Relaxed structures: F-43m CuI(110) on P63/mmc MoSe2(0001)

3 cells of CuI(110) on 8 of MoSe2(0001), with [001] along [1-100]; the film is strained by +4.3% and −4.2% in the plane and +0.5% along its normal. The learned potential PET-MAD placed the film on the substrate, for up to three pairs of terminations. DFT then relaxed up to 6 Å on each side of the interface, with the rest of the substrate held and the rest of the film rigid, and the same atoms of each slab alone.

The interface (27 Cu, 27 I, 32 Mo and 64 Se atoms), relaxed in r2SCAN+rVV10:
150
Lattice="0 5.733 0 -13.2399 0 0 0 0 57.6" pbc="T T F"
Se -11.58 0.955 6.887
Se -8.27 0.955 6.887
Se -4.96 0.955 6.887
Se -1.65 0.955 6.887
Se -13.235 3.822 6.887
Se -9.925 3.822 6.887
Se -6.615 3.822 6.887
Se -3.305 3.822 6.887
Mo -13.237 1.91 8.541
Mo -9.927 1.91 8.541
Mo -6.617 1.91 8.541
Mo -3.307 1.91 8.541
Mo -11.582 4.777 8.541
Mo -8.272 4.777 8.541
Mo -4.962 4.777 8.541
Mo -1.652 4.777 8.541
Se -11.582 0.954 10.19
Se -8.272 0.954 10.19
Se -4.962 0.954 10.19
Se -1.653 0.954 10.19
Se -13.237 3.821 10.19
Se -9.928 3.821 10.19
Se -6.617 3.821 10.19
Se -3.307 3.821 10.19
Se -9.93 1.911 13.475
Se -6.62 1.911 13.475
Se -3.31 1.911 13.475
Se 0 1.911 13.475
Se -11.585 4.777 13.475
Se -8.275 4.777 13.475
Se -4.965 4.777 13.475
Se -1.655 4.777 13.475
Mo -11.585 0.956 15.134
Mo -8.275 0.956 15.134
Mo -4.965 0.956 15.134
Mo -1.655 0.956 15.134
Mo -9.93 3.822 15.134
Mo -6.62 3.822 15.134
Mo -3.31 3.822 15.134
Mo 0 3.822 15.134
Se -9.93 1.911 16.794
Se -6.62 1.911 16.794
Se -3.31 1.911 16.794
Se 0 1.911 16.794
Se -11.585 4.777 16.794
Se -8.275 4.777 16.794
Se -4.965 4.777 16.794
Se -1.655 4.777 16.794
Se -11.585 0.956 20.038
Se -8.275 0.956 20.038
Se -4.965 0.956 20.038
Se -1.655 0.956 20.038
Se -9.93 3.822 20.038
Se -6.62 3.822 20.038
Se -3.31 3.822 20.038
Se 0 3.822 20.038
Mo -9.93 1.911 21.697
Mo -6.62 1.911 21.697
Mo -3.31 1.911 21.697
Mo 0 1.911 21.697
Mo -11.585 4.777 21.697
Mo -8.275 4.777 21.697
Mo -4.965 4.777 21.697
Mo -1.655 4.777 21.697
Se -11.585 0.956 23.357
Se -8.275 0.956 23.357
Se -4.965 0.956 23.357
Se -1.655 0.956 23.357
Se -9.93 3.822 23.357
Se -6.62 3.822 23.357
Se -3.31 3.822 23.357
Se 0 3.822 23.357
Se -9.944 1.918 26.609
Se -6.633 1.923 26.611
Se -3.322 1.914 26.612
Se -0.014 1.909 26.609
Se -11.598 4.784 26.604
Se -8.288 4.79 26.607
Se -4.978 4.788 26.608
Se -1.668 4.782 26.605
Mo -11.598 0.959 28.269
Mo -8.289 0.965 28.267
Mo -4.978 0.964 28.27
Mo -1.667 0.957 28.272
Mo -9.943 3.832 28.263
Mo -6.633 3.838 28.266
Mo -3.324 3.828 28.263
Mo -0.013 3.821 28.258
Se -9.941 1.925 29.92
Se -6.636 1.931 29.916
Se -3.325 1.92 29.927
Se -0.011 1.915 29.929
Se -11.604 4.775 29.916
Se -8.292 4.788 29.927
Se -4.973 4.784 29.925
Se -1.663 4.77 29.914
I -6.455 0.481 33.345
I -10.863 0.514 33.353
I -2.051 0.542 33.36
Cu -13.1 1.215 34.437
Cu -8.682 1.21 34.428
Cu -4.3 1.216 34.449
Cu -10.356 5.002 35.509
Cu -5.951 4.999 35.517
Cu -1.522 5.012 35.501
I -8.3 3.44 35.636
I -12.71 3.451 35.635
I -3.887 3.451 35.638
Cu -12.814 1.902 37.688
Cu -8.402 1.899 37.696
Cu -3.985 1.9 37.69
I -10.601 0.514 37.773
I -6.187 0.516 37.776
I -1.773 0.514 37.773
I -12.798 3.345 39.883
I -8.384 3.345 39.883
I -3.971 3.345 39.883
Cu -10.591 4.731 39.884
Cu -6.178 4.731 39.884
Cu -1.765 4.731 39.884
I -10.591 0.478 42.01
I -6.178 0.478 42.01
I -1.764 0.478 42.01
Cu -12.798 1.865 42.011
Cu -8.385 1.865 42.011
Cu -3.971 1.865 42.011
I -12.798 3.345 44.137
I -8.384 3.345 44.137
I -3.971 3.345 44.137
Cu -10.591 4.731 44.138
Cu -6.178 4.731 44.138
Cu -1.765 4.731 44.138
I -10.586 0.507 46.249
I -6.173 0.507 46.249
I -1.759 0.507 46.249
Cu -12.79 1.895 46.321
Cu -8.377 1.895 46.321
Cu -3.964 1.895 46.321
I -12.784 3.439 48.38
I -8.37 3.439 48.38
I -3.957 3.439 48.38
Cu -10.568 4.972 48.518
Cu -6.154 4.972 48.518
Cu -1.741 4.972 48.518
Cu -12.815 1.193 49.621
Cu -8.402 1.193 49.621
Cu -3.989 1.193 49.621
I -10.607 0.503 50.727
I -6.193 0.503 50.727
I -1.78 0.503 50.727

The strained slab of F-43m CuI(110) alone (27 Cu and 27 I atoms), relaxed in r2SCAN+rVV10:
54
Lattice="0 5.733 0 -13.2399 0 0 0 0 30.72" pbc="T T F"
I -10.852 0.533 6.672
I -6.439 0.533 6.667
I -2.027 0.535 6.67
Cu -13.094 1.182 7.82
Cu -8.677 1.193 7.81
Cu -4.269 1.197 7.808
Cu -10.356 5.015 8.82
Cu -5.95 5.016 8.821
Cu -1.531 5.003 8.813
I -12.705 3.452 8.976
I -8.292 3.453 8.981
I -3.882 3.456 8.98
Cu -12.81 1.88 11.003
Cu -8.395 1.877 11.003
Cu -3.98 1.879 11.002
I -10.594 0.501 11.112
I -6.179 0.502 11.113
I -1.767 0.5 11.111
I -12.798 3.324 13.209
I -8.385 3.324 13.209
I -3.972 3.324 13.209
Cu -10.592 4.71 13.209
Cu -6.179 4.71 13.209
Cu -1.766 4.71 13.209
I -10.592 0.458 15.336
I -6.178 0.458 15.336
I -1.765 0.458 15.336
Cu -12.799 1.844 15.336
Cu -8.386 1.844 15.336
Cu -3.972 1.844 15.336
I -12.798 3.324 17.463
I -8.385 3.324 17.463
I -3.972 3.324 17.463
Cu -10.592 4.71 17.463
Cu -6.179 4.71 17.463
Cu -1.766 4.71 17.463
I -10.587 0.486 19.574
I -6.173 0.486 19.574
I -1.76 0.486 19.574
Cu -12.791 1.874 19.647
Cu -8.378 1.874 19.647
Cu -3.965 1.874 19.647
I -12.784 3.418 21.706
I -8.371 3.418 21.706
I -3.958 3.418 21.706
Cu -10.568 4.951 21.844
Cu -6.155 4.951 21.844
Cu -1.742 4.951 21.844
Cu -12.816 1.172 22.947
Cu -8.403 1.172 22.947
Cu -3.99 1.172 22.947
I -10.607 0.482 24.053
I -6.194 0.482 24.053
I -1.781 0.482 24.053
